Relaxed structures from a DFT study of these cases:
- HfCl4 adsorbed on a full inhibitor layer of butanethiol (bound by BuSH + OH* → C4H9S* + H2O; 2.7 per nm²) on amorphous TiO2 with 4.1 OH per nm²
- the reaction O-H* + HfCl4 → O-HfCl3* + HCl at a full inhibitor layer of butanethiol (bound by BuSH + OH* → C4H9S* + H2O; 2.7 per nm²) on amorphous TiO2 with 4.1 OH per nm²
- the reaction [C4H9S]* + HfCl4 → Cl* + [C4H9S]HfCl3 at a full inhibitor layer of butanethiol (bound by BuSH + OH* → C4H9S* + H2O; 2.7 per nm²) on amorphous TiO2 with 4.1 OH per nm²
- HfCl4 adsorbed on a full inhibitor layer of butanethiol (bound by BuSH + OH* → C4H9S* + H2O; 2.7 per nm²), less one molecule per cell, on amorphous TiO2 with 4.1 OH per nm²
- the reaction [C4H9S]* + HfCl4 → Cl* + [C4H9S]HfCl3* at a full inhibitor layer of butanethiol (bound by BuSH + OH* → C4H9S* + H2O; 2.7 per nm²), less one molecule per cell, on amorphous TiO2 with 4.1 OH per nm²
- the reaction O-H* + HfCl4 → O-HfCl3* + HCl at a full inhibitor layer of butanethiol (bound by BuSH + OH* → C4H9S* + H2O; 2.7 per nm²), less one molecule per cell, on amorphous TiO2 with 4.1 OH per nm²

They can include metastable forms and reference structures, such as a clean host or a free molecule. Learned potentials proposed many of the starting structures, and made any amorphous part.

A slab (C8ClH21O72S2Ti36), relaxed in r2SCAN+rVV10 with the first 47 atoms held:
140
Lattice="13 0 0 -6.5 11.2583 0 0 0 27.5" pbc="T T F"
O 7.145 3.862 6
O -3.152 5.491 6.403
O 4.19 3.112 6.476
O 3.922 0.177 6.751
Ti 8.773 4.061 6.781
O -2.293 8.465 6.923
O 9.6 2.466 7.042
Ti 5.65 3.967 7.069
Ti -2.344 6.75 7.476
Ti 3.905 1.723 7.724
O 5.365 5.664 7.66
Ti -2.189 10.043 7.885
O -0.652 6.258 7.987
Ti 9.406 1.253 8.396
O 8.118 4.448 8.43
O 4.618 8.38 8.356
O 4.009 11.092 8.418
O 5.609 2.754 8.466
O 7.615 0.843 8.588
O 2.293 1.978 8.579
O -0.467 9.516 8.633
O -3.709 9.711 8.83
Ti 5.281 6.845 9.042
O 4.681 0.531 9.054
O -3.212 6.684 9.059
O 7.301 7.459 9.077
O 1.489 4.777 9.332
O 6.505 10.214 9.357
Ti 4.756 9.804 9.48
Ti 6.247 1.338 9.596
Ti 8.244 5.801 9.605
Ti 0.101 5.889 9.558
Ti -5.105 9.102 9.731
O 9.809 2.031 9.945
O 3.756 6.204 9.909
Ti 1.299 1.832 10.098
Ti 0.307 9.35 10.187
O 2.165 9.78 10.227
O -0.526 1.768 10.281
O 6.402 5.481 10.282
O 0.693 7.411 10.531
Ti 2.87 4.807 10.566
O -1.097 5.112 10.661
O 4.293 3.589 10.766
O 5.373 8.192 10.752
O -0.17 11.157 10.923
O 1.778 0.325 10.963
O 6.785 2.589 11.066
Ti 10.989 1.409 11.191
O 8.91 5.035 11.153
O 4.382 10.718 11.248
O 1.801 3.087 11.335
O -1.352 8.962 11.338
O -4.431 8.718 11.43
Ti 5.8 4.269 11.452
Ti -2.444 4.923 11.834
Ti 2.674 10.138 11.951
O 1.962 5.52 12.103
O 8.784 0.711 12.176
O 10.707 3.031 12.162
Ti 1.535 7.31 12.287
Ti -2.875 8.549 12.289
O 4.679 5.631 12.361
Ti 5.082 7.541 12.376
O 3.147 8.151 12.364
O 0.955 9.343 12.442
O -2.427 6.751 12.508
Ti 2.179 0.084 12.728
Ti 7.449 1.841 12.664
Ti -0.738 10.395 12.677
O -2.702 10.526 12.75
O 6.818 6.974 12.973
O 11.935 1.151 13.073
Ti 1.892 3.405 13.213
O 6.29 3.917 13.325
O 6.218 0.783 13.427
O 2.246 1.654 13.548
O 5.522 8.999 13.49
O -5.54 10.338 13.642
O -2.14 4.745 13.775
Ti -1.439 2.971 13.887
O 0.55 6.931 13.871
O 0.289 3.624 13.97
H 0.279 6.005 13.984
O -3.727 8.183 14.041
Ti 7.35 8.325 13.995
Ti 5.521 10.843 14.004
O 8.334 2.628 14.11
O 3.584 10.534 14.081
O 3.245 4.064 14.237
Ti 4.765 5.006 14.185
O -0.994 9.365 14.193
Ti -2.868 6.425 14.405
O 4.328 6.751 14.667
H 7.067 0.316 14.965
Ti 7.472 4.201 15.043
O 8.598 5.59 14.989
H 4.506 1.615 15.303
O 10.703 2.414 15.346
Ti -0.249 8.251 15.384
H -3.807 11.053 15.379
O 7.871 0.306 15.514
O -1.565 6.869 15.492
O 1.512 8.823 15.546
O 5.908 4.864 15.644
O 6.794 7.948 15.674
Ti 2.797 10.059 15.674
Ti 8.985 1.868 15.785
S -0.241 0.446 16.044
Ti 5.079 7.526 16.142
H 2.239 2.127 16.217
O 4.2 9.064 16.343
C 2.536 0.002 16.442
C 4.357 1.725 16.382
O 8.085 3.197 16.517
H 4.653 2.736 16.665
H -5.496 9.747 16.728
C 2.906 1.443 16.752
O 9.759 0.361 16.871
H 5.03 1.023 16.885
C -5.353 10.816 16.868
H 10.725 0.392 17.033
H -3.043 8.385 16.961
H -3.255 10.608 16.961
S -0.769 8.981 17.516
H 8.601 6.461 17.636
H 2.752 1.63 17.821
H -1.925 6.287 17.895
C -2.459 8.366 17.883
H -5.513 11.037 17.926
Cl 4.901 6.533 18.121
C -2.502 6.982 18.509
C 9.059 6.481 18.632
H -2.896 9.101 18.564
H 9.558 4.375 18.678
H 8.468 7.191 19.221
H 7.948 4.737 19.291
C 8.978 5.096 19.258
H -2.024 7.009 19.493
H 9.371 5.102 20.277

A slab (C12Cl4H30HfO72S3Ti36), relaxed in r2SCAN+rVV10 with the first 47 atoms held:
158
Lattice="13 0 0 -6.5 11.2583 0 0 0 27.5" pbc="T T F"
O 7.145 3.862 6
O -3.152 5.491 6.403
O 4.19 3.112 6.476
O 3.922 0.177 6.751
Ti 8.773 4.061 6.781
O -2.293 8.465 6.923
O 9.6 2.466 7.042
Ti 5.65 3.967 7.069
Ti -2.344 6.75 7.476
Ti 3.905 1.723 7.724
O 5.365 5.664 7.66
Ti -2.189 10.043 7.885
O -0.652 6.258 7.987
Ti 9.406 1.253 8.396
O 8.118 4.448 8.43
O 4.618 8.38 8.356
O 4.009 11.092 8.418
O 5.609 2.754 8.466
O 7.615 0.843 8.588
O 2.293 1.978 8.579
O -0.467 9.516 8.633
O -3.709 9.711 8.83
Ti 5.281 6.845 9.042
O 4.681 0.531 9.054
O -3.212 6.684 9.059
O 7.301 7.459 9.077
O 1.489 4.777 9.332
O 6.505 10.214 9.357
Ti 4.756 9.804 9.48
Ti 6.247 1.338 9.596
Ti 8.244 5.801 9.605
Ti 0.101 5.889 9.558
Ti -5.105 9.102 9.731
O 9.809 2.031 9.945
O 3.756 6.204 9.909
Ti 1.299 1.832 10.098
Ti 0.307 9.35 10.187
O 2.165 9.78 10.227
O -0.526 1.768 10.281
O 6.402 5.481 10.282
O 0.693 7.411 10.531
Ti 2.87 4.807 10.566
O -1.097 5.112 10.661
O 4.293 3.589 10.766
O 5.373 8.192 10.752
O -0.17 11.157 10.923
O 1.778 0.325 10.963
O 6.783 2.579 11.084
Ti 10.994 1.418 11.194
O 8.912 5.039 11.155
O 1.8 3.087 11.336
O -1.367 8.972 11.304
O 4.382 10.728 11.253
O -4.394 8.745 11.424
Ti 5.793 4.272 11.455
Ti -2.446 4.95 11.841
Ti 2.685 10.124 11.939
O 1.953 5.531 12.097
O 8.799 0.712 12.182
O 10.7 3.043 12.152
O 4.664 5.638 12.316
Ti 1.522 7.306 12.279
O 3.127 8.171 12.342
Ti -2.86 8.569 12.327
Ti 5.087 7.551 12.393
O 0.939 9.342 12.43
O -2.443 6.761 12.53
Ti 2.187 0.096 12.731
Ti 7.468 1.827 12.668
Ti -0.73 10.373 12.652
O -2.678 10.555 12.775
O 6.799 7.014 12.984
O 12.017 1.177 13.078
Ti 1.873 3.399 13.214
O 6.228 3.934 13.343
O 6.262 0.718 13.441
O 5.507 9.045 13.487
O 2.244 1.659 13.582
O -5.516 10.371 13.652
O -2.174 4.759 13.794
O 0.468 6.891 13.833
Ti -1.458 3 13.861
O 0.272 3.654 13.965
Ti 5.512 10.864 14.006
O 8.288 2.655 14.116
H 0.427 5.952 14.083
O -3.761 8.185 14.06
Ti 7.312 8.357 14.06
O -1.082 9.112 14.067
O 3.586 10.574 14.102
O 3.188 4.112 14.231
Ti 4.71 5.056 14.152
Ti -2.945 6.435 14.416
O 4.279 6.818 14.517
H 7.12 0.407 14.908
O 8.521 5.6 14.868
Ti 7.389 4.23 15.044
H 5.263 2.312 15.126
O 10.702 2.3 15.255
Ti -0.198 8.198 15.33
O 1.394 9.037 15.344
H 3.807 0.323 15.38
O 7.862 0.402 15.542
O 5.857 5.018 15.619
O -1.734 6.836 15.674
O 6.727 7.925 15.683
Ti 2.786 10.137 15.68
Ti 8.983 1.932 15.814
H 0.255 2.19 15.95
H -1.055 11.242 15.88
C 4.557 0.562 16.143
H 1.662 1.126 16.063
C 4.884 2.041 16.115
Ti 4.979 7.466 16.103
S 6.125 11.118 16.245
H 4.006 2.662 16.303
O 4.01 8.971 16.384
C 0.678 1.341 16.485
O 8.074 3.291 16.507
H -3.147 9.443 16.679
O 9.713 0.412 16.916
H 5.637 2.296 16.865
Cl 0.885 6.441 16.871
H 10.687 0.416 17.06
C 4.077 0.067 17.492
Cl -1.66 4.082 17.533
S -0.911 9.008 17.534
C -2.566 9.819 17.525
H 1.275 3.709 17.58
H 3.104 0.502 17.737
Hf -1.5 6.424 17.815
S 4.574 6.172 17.942
C 0.746 1.663 17.971
H 2.644 2.687 17.965
Cl -3.808 6.827 18.08
C 1.604 2.897 18.234
H 4.767 0.391 18.279
H -0.267 1.841 18.344
H 6.379 8.364 18.407
H -3.048 9.478 18.44
H 1.133 0.802 18.526
H 3.337 8.092 18.753
H 5.357 9.708 18.895
C 3.942 7.32 19.23
C 5.962 8.88 19.281
H -5.245 10.075 19.526
C 1.531 3.344 19.686
H 3.281 6.712 19.85
H 2.161 4.219 19.856
H 0.508 3.613 19.96
Cl -0.764 6.49 20.04
C 5.072 7.92 20.056
C 7.116 9.416 20.117
H 1.866 2.552 20.361
H 5.68 7.113 20.477
H 7.74 8.599 20.487
H 4.619 8.448 20.904
H 6.757 9.985 20.978

A slab (C12Cl4H30HfO72S3Ti36), relaxed in r2SCAN+rVV10 with the first 47 atoms held:
158
Lattice="13 0 0 -6.5 11.2583 0 0 0 27.5" pbc="T T F"
O 7.145 3.862 6
O -3.152 5.491 6.403
O 4.19 3.112 6.476
O 3.922 0.177 6.751
Ti 8.773 4.061 6.781
O -2.293 8.465 6.923
O 9.6 2.466 7.042
Ti 5.65 3.967 7.069
Ti -2.344 6.75 7.476
Ti 3.905 1.723 7.724
O 5.365 5.664 7.66
Ti -2.189 10.043 7.885
O -0.652 6.258 7.987
Ti 9.406 1.253 8.396
O 8.118 4.448 8.43
O 4.618 8.38 8.356
O 4.009 11.092 8.418
O 5.609 2.754 8.466
O 7.615 0.843 8.588
O 2.293 1.978 8.579
O -0.467 9.516 8.633
O -3.709 9.711 8.83
Ti 5.281 6.845 9.042
O 4.681 0.531 9.054
O -3.212 6.684 9.059
O 7.301 7.459 9.077
O 1.489 4.777 9.332
O 6.505 10.214 9.357
Ti 4.756 9.804 9.48
Ti 6.247 1.338 9.596
Ti 8.244 5.801 9.605
Ti 0.101 5.889 9.558
Ti -5.105 9.102 9.731
O 9.809 2.031 9.945
O 3.756 6.204 9.909
Ti 1.299 1.832 10.098
Ti 0.307 9.35 10.187
O 2.165 9.78 10.227
O -0.526 1.768 10.281
O 6.402 5.481 10.282
O 0.693 7.411 10.531
Ti 2.87 4.807 10.566
O -1.097 5.112 10.661
O 4.293 3.589 10.766
O 5.373 8.192 10.752
O -0.17 11.157 10.923
O 1.778 0.325 10.963
O 6.78 2.572 11.079
Ti 10.995 1.43 11.201
O 8.912 5.039 11.155
O 1.801 3.091 11.328
O -1.386 8.979 11.282
O 4.378 10.739 11.261
O -4.387 8.761 11.424
Ti 5.799 4.266 11.451
Ti -2.448 4.954 11.844
Ti 2.675 10.133 11.944
O 1.962 5.522 12.104
O 8.758 0.708 12.182
O 10.695 3.052 12.163
O 4.675 5.614 12.338
Ti 1.518 7.301 12.283
Ti -2.851 8.577 12.333
Ti 5.082 7.527 12.382
O 3.121 8.162 12.352
O 0.925 9.343 12.408
O -2.459 6.765 12.536
Ti -0.739 10.396 12.628
Ti 2.171 0.087 12.726
Ti 7.44 1.838 12.686
O -2.682 10.578 12.773
O 6.797 7.005 12.977
O 11.989 1.192 13.102
Ti 1.869 3.41 13.202
O 6.269 3.894 13.329
O 6.228 0.732 13.461
O 5.476 9.008 13.5
O 2.204 1.66 13.553
O -5.55 10.359 13.635
O -2.188 4.771 13.804
O 0.454 6.852 13.819
Ti -1.465 3.013 13.887
O 0.264 3.682 13.953
H 0.342 5.907 14.021
O -1.118 9.098 14
Ti 5.497 10.838 13.977
O 8.331 2.634 14.119
O -3.787 8.186 14.062
Ti 7.292 8.342 14.067
O 3.572 10.583 14.07
O 3.213 4.049 14.235
Ti 4.724 5.001 14.177
Ti -2.969 6.445 14.424
O 4.289 6.748 14.576
H 7.085 0.391 14.936
O 8.505 5.605 14.912
Ti 7.416 4.188 15.043
O 1.431 9.003 15.166
O 10.736 2.372 15.338
Ti -0.199 8.223 15.264
O 7.851 0.379 15.54
H 0.531 1.905 15.488
O 5.836 4.823 15.649
Ti 2.75 10.127 15.631
O -1.744 6.899 15.655
O 6.7 7.887 15.684
Ti 9.005 1.91 15.816
H -2.243 10.779 15.871
H 1.753 0.789 16.071
Ti 4.948 7.495 16.128
S 6.084 11.053 16.218
C 0.758 1.192 16.277
O 3.962 8.982 16.389
O 8.07 3.238 16.517
H 5.07 1.814 16.598
O 9.708 0.394 16.901
H 1.132 3.855 16.909
C -2.344 10.439 16.906
Cl 0.789 6.678 17.026
H -3.249 9.839 16.994
H 10.679 0.388 17.057
H 2.565 2.916 17.273
S -0.916 9.335 17.277
H 6.225 0.867 17.524
C 5.259 1.377 17.591
C 0.699 1.882 17.629
C 1.553 3.146 17.63
Cl -1.97 4.448 17.702
H 3.192 0.834 17.849
Hf -1.649 6.783 17.828
C 4.172 0.349 17.884
H -0.336 2.149 17.861
S 4.622 6.212 17.985
Cl -3.897 7.465 17.963
H 1.03 1.192 18.413
H 6.099 3.213 18.385
H 6.298 8.534 18.403
C 5.333 2.479 18.637
H 4.384 3.013 18.723
H 3.295 8.081 18.78
H 5.194 9.811 18.891
H -2.216 11.222 18.903
C 1.619 3.789 19.007
H 2.238 4.687 18.985
C 3.945 7.35 19.264
C 5.86 9.031 19.278
H 0.623 4.073 19.353
H -5.42 10.339 19.482
H 5.572 2.062 19.618
H 2.047 3.1 19.741
H 3.322 6.715 19.897
Cl -0.96 6.977 20.06
C 5.044 8.023 20.072
C 6.984 9.655 20.092
H 5.706 7.258 20.493
H 7.66 8.887 20.474
H 4.567 8.528 20.922
H 6.594 10.217 20.944

A slab (C12H30O72S3Ti36), relaxed in r2SCAN+rVV10 with the first 47 atoms held:
153
Lattice="13 0 0 -6.5 11.2583 0 0 0 27.5" pbc="T T F"
O 7.145 3.862 6
O -3.152 5.491 6.403
O 4.19 3.112 6.476
O 3.922 0.177 6.751
Ti 8.773 4.061 6.781
O -2.293 8.465 6.923
O 9.6 2.466 7.042
Ti 5.65 3.967 7.069
Ti -2.344 6.75 7.476
Ti 3.905 1.723 7.724
O 5.365 5.664 7.66
Ti -2.189 10.043 7.885
O -0.652 6.258 7.987
Ti 9.406 1.253 8.396
O 8.118 4.448 8.43
O 4.618 8.38 8.356
O 4.009 11.092 8.418
O 5.609 2.754 8.466
O 7.615 0.843 8.588
O 2.293 1.978 8.579
O -0.467 9.516 8.633
O -3.709 9.711 8.83
Ti 5.281 6.845 9.042
O 4.681 0.531 9.054
O -3.212 6.684 9.059
O 7.301 7.459 9.077
O 1.489 4.777 9.332
O 6.505 10.214 9.357
Ti 4.756 9.804 9.48
Ti 6.247 1.338 9.596
Ti 8.244 5.801 9.605
Ti 0.101 5.889 9.558
Ti -5.105 9.102 9.731
O 9.809 2.031 9.945
O 3.756 6.204 9.909
Ti 1.299 1.832 10.098
Ti 0.307 9.35 10.187
O 2.165 9.78 10.227
O -0.526 1.768 10.281
O 6.402 5.481 10.282
O 0.693 7.411 10.531
Ti 2.87 4.807 10.566
O -1.097 5.112 10.661
O 4.293 3.589 10.766
O 5.373 8.192 10.752
O -0.17 11.157 10.923
O 1.778 0.325 10.963
O 6.784 2.578 11.072
Ti 10.989 1.42 11.196
O 8.91 5.043 11.157
O 1.81 3.088 11.325
O -1.379 8.981 11.292
O 4.378 10.733 11.259
Ti 5.801 4.265 11.449
O -4.39 8.737 11.422
Ti -2.449 4.953 11.842
Ti 2.669 10.134 11.954
O 1.963 5.515 12.102
O 8.762 0.714 12.18
O 10.695 3.043 12.155
O 4.682 5.614 12.342
Ti 1.525 7.306 12.288
Ti -2.853 8.573 12.327
Ti 5.085 7.526 12.384
O 3.132 8.155 12.353
O 0.935 9.354 12.438
O -2.431 6.764 12.536
Ti -0.757 10.421 12.624
Ti 2.153 0.101 12.734
Ti 7.442 1.847 12.68
O -2.707 10.587 12.743
O 6.811 7.001 12.985
O 11.935 1.162 13.134
Ti 1.864 3.43 13.191
O 6.287 3.905 13.33
O 6.206 0.769 13.439
O 5.485 8.997 13.515
O 2.178 1.677 13.562
O -5.562 10.361 13.639
O -2.213 4.749 13.793
O 0.507 6.886 13.837
Ti -1.494 2.997 13.886
O 0.231 3.682 13.892
H 0.255 5.953 13.939
O -1.133 9.196 14.02
Ti 5.458 10.816 14.017
O 8.345 2.635 14.113
O -3.767 8.183 14.064
Ti 7.316 8.345 14.056
O 3.532 10.514 14.063
O 3.216 4.058 14.236
Ti 4.742 4.995 14.175
Ti -2.918 6.442 14.437
O 4.317 6.749 14.575
H 7.043 0.336 14.921
O 8.557 5.584 15.016
Ti 7.447 4.191 15.06
H 0.444 1.937 15.334
Ti -0.331 8.253 15.299
O 10.714 2.408 15.381
O 1.463 8.783 15.43
O 7.842 0.309 15.479
O -1.622 6.87 15.549
Ti 2.708 10.035 15.642
O 5.863 4.842 15.651
O 6.755 7.908 15.697
Ti 8.983 1.855 15.79
Ti 4.999 7.501 16.111
H -2.854 9.812 16.116
H 3.85 1.189 16.167
H 1.655 1.092 16.252
C 0.607 1.395 16.26
S 6.103 11.125 16.252
O 4.064 9.007 16.368
O 8.06 3.171 16.524
H 0.287 4.183 16.451
O 9.684 0.334 16.879
H 5.381 0.813 16.934
H 1.893 3.635 16.884
H 10.66 0.322 17.013
C 4.331 1.045 17.144
C 0.861 3.695 17.246
C -2.549 9.776 17.166
S -0.76 9.385 17.254
H 4.626 3.187 17.424
C 0.302 2.286 17.457
H -0.779 2.347 17.61
H -3.097 8.964 17.648
C -2.801 11.111 17.855
H -3.887 11.255 17.933
C 4.253 2.32 17.97
S 4.604 6.244 17.991
H 3.226 2.535 18.275
H 1.203 5.547 18.317
H 0.726 1.838 18.363
C 0.809 4.546 18.506
H 6.166 8.698 18.477
H 3.156 8.05 18.71
H 4.917 9.871 18.838
H 4.849 2.224 18.881
H -0.216 4.651 18.869
H -2.425 11.059 18.882
C 3.828 7.362 19.226
H 1.405 4.101 19.306
C 5.621 9.174 19.303
H -5.856 10.69 19.593
H 3.222 6.702 19.85
C 4.843 8.118 20.071
C 6.61 9.935 20.173
H 5.534 7.405 20.533
H 7.352 9.262 20.608
H 4.296 8.6 20.891
H 6.101 10.444 20.995

A slab (C12H30O72S3Ti36), relaxed in r2SCAN+rVV10 with the first 47 atoms held:
153
Lattice="13 0 0 -6.5 11.2583 0 0 0 27.5" pbc="T T F"
O 7.145 3.862 6
O -3.152 5.491 6.403
O 4.19 3.112 6.476
O 3.922 0.177 6.751
Ti 8.773 4.061 6.781
O -2.293 8.465 6.923
O 9.6 2.466 7.042
Ti 5.65 3.967 7.069
Ti -2.344 6.75 7.476
Ti 3.905 1.723 7.724
O 5.365 5.664 7.66
Ti -2.189 10.043 7.885
O -0.652 6.258 7.987
Ti 9.406 1.253 8.396
O 8.118 4.448 8.43
O 4.618 8.38 8.356
O 4.009 11.092 8.418
O 5.609 2.754 8.466
O 7.615 0.843 8.588
O 2.293 1.978 8.579
O -0.467 9.516 8.633
O -3.709 9.711 8.83
Ti 5.281 6.845 9.042
O 4.681 0.531 9.054
O -3.212 6.684 9.059
O 7.301 7.459 9.077
O 1.489 4.777 9.332
O 6.505 10.214 9.357
Ti 4.756 9.804 9.48
Ti 6.247 1.338 9.596
Ti 8.244 5.801 9.605
Ti 0.101 5.889 9.558
Ti -5.105 9.102 9.731
O 9.809 2.031 9.945
O 3.756 6.204 9.909
Ti 1.299 1.832 10.098
Ti 0.307 9.35 10.187
O 2.165 9.78 10.227
O -0.526 1.768 10.281
O 6.402 5.481 10.282
O 0.693 7.411 10.531
Ti 2.87 4.807 10.566
O -1.097 5.112 10.661
O 4.293 3.589 10.766
O 5.373 8.192 10.752
O -0.17 11.157 10.923
O 1.778 0.325 10.963
O 6.785 2.579 11.075
Ti 10.99 1.418 11.195
O 8.911 5.043 11.156
O 1.804 3.087 11.332
O -1.36 8.97 11.322
O 4.382 10.725 11.255
O -4.421 8.727 11.429
Ti 5.801 4.265 11.451
Ti -2.442 4.933 11.837
Ti 2.674 10.131 11.942
O 1.961 5.518 12.103
O 8.779 0.702 12.194
O 10.695 3.04 12.167
O 4.677 5.623 12.339
Ti 1.535 7.311 12.289
Ti -2.871 8.562 12.304
Ti 5.089 7.535 12.385
O 3.142 8.16 12.352
O 0.948 9.343 12.44
O -2.425 6.761 12.512
Ti 2.181 0.096 12.726
Ti 7.448 1.837 12.677
Ti -0.739 10.398 12.662
O -2.701 10.549 12.744
O 6.812 6.972 13.002
O 11.936 1.174 13.067
Ti 1.897 3.416 13.206
O 6.28 3.919 13.332
O 6.224 0.767 13.446
O 5.528 9.011 13.475
O 2.266 1.664 13.551
O -5.538 10.36 13.652
O -2.126 4.757 13.777
Ti -1.441 2.974 13.89
O 0.556 6.919 13.876
O 0.291 3.621 13.954
H 0.28 5.993 13.977
Ti 7.336 8.332 14.034
Ti 5.522 10.847 13.98
O 8.334 2.638 14.112
O -3.738 8.187 14.051
O -1.055 9.3 14.134
O 3.607 10.541 14.124
O 3.232 4.088 14.246
Ti 4.754 5.035 14.173
Ti -2.865 6.433 14.408
O 4.314 6.79 14.569
H 7.078 0.335 14.963
Ti 7.467 4.223 15.037
O 8.61 5.593 14.99
O 10.7 2.437 15.36
Ti -0.269 8.254 15.356
O 7.873 0.33 15.528
O -1.573 6.869 15.514
O 1.476 8.872 15.481
O 5.925 4.95 15.622
H 4.554 2.303 15.665
O 6.767 7.977 15.7
Ti 2.781 10.071 15.694
Ti 8.987 1.892 15.794
H -4.677 10.467 15.805
H 2.128 1.748 15.921
S 12.706 0.315 16.082
Ti 5.024 7.507 16.117
H -2.505 11.218 16.148
H 0.15 4.791 16.307
O 4.073 8.986 16.44
O 8.075 3.219 16.516
C -5.097 11.104 16.583
C 4.661 1.927 16.686
C 2.268 1.086 16.778
H 5.706 1.651 16.847
H 1.854 6.663 16.839
H -3.05 8.649 16.811
O 9.739 0.378 16.903
C 3.749 0.726 16.894
H 10.686 0.398 17.134
H 0.214 3.281 17.208
H 2.465 4.339 17.28
C 0.304 4.365 17.302
H 4.428 2.748 17.368
H 8.415 6.869 17.518
S -0.764 9.084 17.458
H -5.189 10.505 17.492
H 1.939 1.642 17.662
C -2.511 8.618 17.761
H 3.951 0.272 17.867
H -0.513 4.719 17.935
C 1.655 4.784 17.867
C 1.807 6.3 17.875
H -2.135 6.509 17.859
S 4.613 6.222 17.98
H 0.913 6.753 18.321
C -2.679 7.264 18.431
H -2.922 9.408 18.393
C 8.85 6.865 18.524
H 9.192 4.729 18.584
C 3.01 6.836 18.638
H 3.023 7.925 18.632
H 1.768 4.402 18.889
H 8.295 7.619 19.095
H 7.607 5.21 19.181
C 8.66 5.493 19.155
H -2.228 7.292 19.429
H 2.98 6.501 19.678
H 9.043 5.474 20.179
